Relaxed structures: I4/mmm WSi2(001) on Fm-3m LiF(100)

4 cells of WSi2(001) on 5 of LiF(100), with [010] along [01-3]; the film is strained by −2.1% and −2.1% in the plane and +0.9% along its normal. The learned potential PET-MAD placed the film on the substrate, for up to three pairs of terminations. DFT then relaxed up to 6 Å on each side of the interface, with the rest of the substrate held and the rest of the film rigid, and the same atoms of each slab alone.

The interface (45 F, 45 Li, 24 Si and 12 W atoms), relaxed in r2SCAN+rVV10:
126
Lattice="2.8046 5.6093 0 -5.6093 2.8046 0 0 0 43.2" pbc="T T F"
F -1.398 1.402 6.999
F -4.202 4.207 6.999
F -1.398 4.207 6.999
F 1.407 4.207 6.999
F -1.398 7.011 6.999
Li -2.803 2.803 7.082
Li 0.001 2.803 7.082
Li -2.803 5.607 7.082
Li 0.001 5.607 7.082
Li -2.803 8.412 7.082
Li -1.398 1.404 9.015
F -5.607 2.804 9.026
F -2.802 2.804 9.026
F 0.003 2.804 9.026
Li -4.203 4.209 9.015
Li -1.398 4.209 9.015
Li 1.407 4.209 9.015
F -2.802 5.609 9.026
F 0.003 5.609 9.026
Li -1.398 7.013 9.015
Li 0 0 11.015
F -1.402 1.402 11.015
Li -2.805 2.805 11.015
Li 0 2.805 11.015
F -4.207 4.207 11.015
F -1.402 4.207 11.015
F 1.402 4.207 11.015
Li -2.805 5.609 11.015
Li 0 5.609 11.015
F -1.402 7.012 11.015
F 0 0 12.998
Li -1.402 1.402 12.998
F -2.805 2.805 12.998
F 0 2.805 12.998
Li -4.207 4.207 12.998
Li -1.402 4.207 12.998
Li 1.402 4.207 12.998
F -2.805 5.609 12.998
F 0 5.609 12.998
Li -1.402 7.012 12.998
Li 0 0 14.981
F -1.402 1.402 14.981
Li -2.805 2.805 14.981
Li 0 2.805 14.981
F -4.207 4.207 14.981
F -1.402 4.207 14.981
F 1.402 4.207 14.981
Li -2.805 5.609 14.981
Li 0 5.609 14.981
F -1.402 7.012 14.981
F 0 0 16.964
Li -1.402 1.402 16.964
F -2.805 2.805 16.964
F 0 2.805 16.964
Li -4.207 4.207 16.964
Li -1.402 4.207 16.964
Li 1.402 4.207 16.964
F -2.805 5.609 16.964
F 0 5.609 16.964
Li -1.402 7.012 16.964
F -1.402 1.403 18.923
Li 0.01 2.815 18.95
Li -2.816 2.816 18.95
F -4.209 4.207 18.957
F -1.402 4.205 18.957
F 1.402 4.209 18.957
Li -2.805 5.609 18.969
Li -0.012 5.599 18.95
F -1.4 7.012 18.957
Li -2.795 8.403 18.95
Li -1.402 1.402 20.793
F -2.804 5.61 20.943
F -0.016 0.032 20.963
F -2.789 2.773 20.965
F -0.031 2.789 20.963
Li -4.235 4.21 20.967
Li -1.405 4.18 20.967
Li 1.405 4.234 20.968
F 0.032 5.625 20.965
Li -1.376 7.01 20.967
F -1.455 4.122 22.897
F -4.292 4.261 22.897
F 1.456 4.293 22.898
Li -2.806 5.61 22.903
F -1.316 6.959 22.898
Li -2.933 2.928 23.125
Li 0.121 2.932 23.132
Li -0.123 5.481 23.125
Li -2.676 8.293 23.133
F -1.395 1.406 24.131
Si -4.2 2.811 25.77
Si 0.007 4.213 25.77
Si -1.396 1.408 25.886
Si -2.798 5.615 25.913
W 0.685 2.12 27.163
W -2.107 3.489 27.163
W 2.121 4.937 27.163
W -0.671 6.305 27.163
Si -4.2 2.811 28.421
Si 0.007 4.213 28.421
Si -2.798 5.615 28.444
Si -1.395 1.408 28.483
Si 0.709 2.11 29.75
Si -2.098 3.511 29.75
Si 2.113 4.912 29.75
Si -0.695 6.313 29.75
W -1.395 1.407 31.074
W -4.2 2.809 31.074
W 0.007 4.211 31.074
W -2.797 5.614 31.074
Si 0.71 2.106 32.382
Si -2.095 3.509 32.382
Si 2.112 4.911 32.382
Si -0.693 6.313 32.382
Si -1.393 1.404 33.7
Si -4.197 2.806 33.7
Si 0.01 4.208 33.7
Si -2.795 5.611 33.7
W 0.71 2.106 34.949
W -2.095 3.508 34.949
W 2.112 4.911 34.949
W -0.692 6.313 34.949
Si -1.389 1.407 36.284
Si -4.194 2.809 36.284
Si 0.013 4.211 36.284
Si -2.791 5.614 36.284

The strained slab of I4/mmm WSi2(001) alone (24 Si and 12 W atoms), relaxed in r2SCAN+rVV10:
36
Lattice="2.8046 5.6093 0 -5.6093 2.8046 0 0 0 24" pbc="T T F"
Si -1.394 1.41 6.771
Si -4.199 2.812 6.771
Si 0.008 4.215 6.771
Si -2.797 5.617 6.771
W 0.709 2.111 8.096
W -2.096 3.514 8.096
W 2.111 4.916 8.096
W -0.693 6.318 8.095
Si -1.394 1.41 9.365
Si -4.199 2.813 9.365
Si 0.008 4.215 9.365
Si -2.797 5.617 9.365
Si 0.708 2.113 10.676
Si -2.096 3.515 10.676
Si 2.111 4.917 10.676
Si -0.694 6.32 10.676
W -1.395 1.412 12
W -4.2 2.814 12
W 0.007 4.216 12
W -2.798 5.619 12
Si 0.71 2.111 13.308
Si -2.095 3.514 13.308
Si 2.112 4.916 13.308
Si -0.693 6.318 13.308
Si -1.393 1.409 14.626
Si -4.197 2.811 14.626
Si 0.01 4.213 14.626
Si -2.795 5.616 14.626
W 0.71 2.111 15.875
W -2.095 3.513 15.875
W 2.112 4.916 15.875
W -0.692 6.318 15.875
Si -1.389 1.412 17.209
Si -4.194 2.814 17.209
Si 0.013 4.216 17.209
Si -2.792 5.619 17.209
